Relaxed structures from a DFT study of the gas-phase reaction Al(CH3CH(CH3)O)(CH3)2 + Si(OH)2(OSiH3)2 → Al(OSi(OH)(OSiH3)2)(CH3CH(CH3)O)(CH3) + CH4; second reactant: a molecular model of a geminal silanol, surface modeled: silica

They can include metastable forms and fragments. Learned potentials proposed many of the starting structures.

A free molecule (1 Al, 4 C, 17 H, 5 O and 3 Si atoms, singlet), relaxed in ωB97X-D3(BJ):
30
pbc="F F F"
Al -1.222 -0.549 0.47
C -2.415 -0.395 1.985
H -2.199 -1.178 2.732
H -3.466 -0.519 1.68
H -2.319 0.578 2.494
C 1.427 -0.04 2.531
H 0.473 -0.135 3.078
H 2.149 0.462 3.194
H 1.803 -1.05 2.308
C 1.225 0.745 1.238
H 2.204 0.84 0.733
C 0.681 2.148 1.493
H 0.549 2.689 0.544
H -0.295 2.098 2.005
H 1.368 2.729 2.129
O 0.381 0.03 0.356
O -1.493 -1.661 -0.807
Si -0.746 -1.575 -2.228
O -1.489 -2.559 -3.291
H -0.957 -2.887 -4.022
O 0.832 -1.955 -2.174
Si 2.247 -1.268 -1.703
H 3.297 -1.792 -2.617
H 2.209 0.21 -1.829
H 2.601 -1.662 -0.318
O -0.853 -0.006 -2.737
Si -1.349 1.357 -2.015
H -1.944 1.043 -0.657
H -2.453 1.986 -2.776
H -0.247 2.316 -1.799

The reactants' complex (1 Al, 5 C, 21 H, 5 O and 3 Si atoms, singlet), relaxed in ωB97X-D3(BJ):
35
pbc="F F F"
Al -0.53 1.275 0.788
C -2.091 1.564 1.945
H -2.697 0.651 2.083
H -1.784 1.895 2.953
H -2.763 2.353 1.56
C 0.697 2.746 0.382
H 0.216 3.73 0.519
H 1.053 2.701 -0.662
H 1.597 2.736 1.021
C 1.099 -2.245 2.012
H 0.11 -2.523 2.413
H 1.87 -2.602 2.713
H 1.244 -2.763 1.052
C 1.181 -0.733 1.826
H 2.189 -0.48 1.442
C 0.975 0.008 3.146
H 1.732 -0.29 3.888
H -0.023 -0.213 3.558
H 1.062 1.099 3.008
O 0.219 -0.332 0.86
O -1.442 0.856 -0.903
H -2.397 0.985 -0.844
Si -0.954 -0.496 -1.809
O -1.158 -1.828 -0.921
H -0.713 -1.681 -0.059
O 0.559 -0.172 -2.248
Si 2.085 -0.481 -1.695
H 2.547 0.6 -0.799
H 2.132 -1.79 -1.004
H 2.957 -0.532 -2.895
O -1.934 -0.528 -3.087
Si -1.785 -0.815 -4.705
H -0.727 -1.829 -4.94
H -1.434 0.447 -5.401
H -3.09 -1.315 -5.196
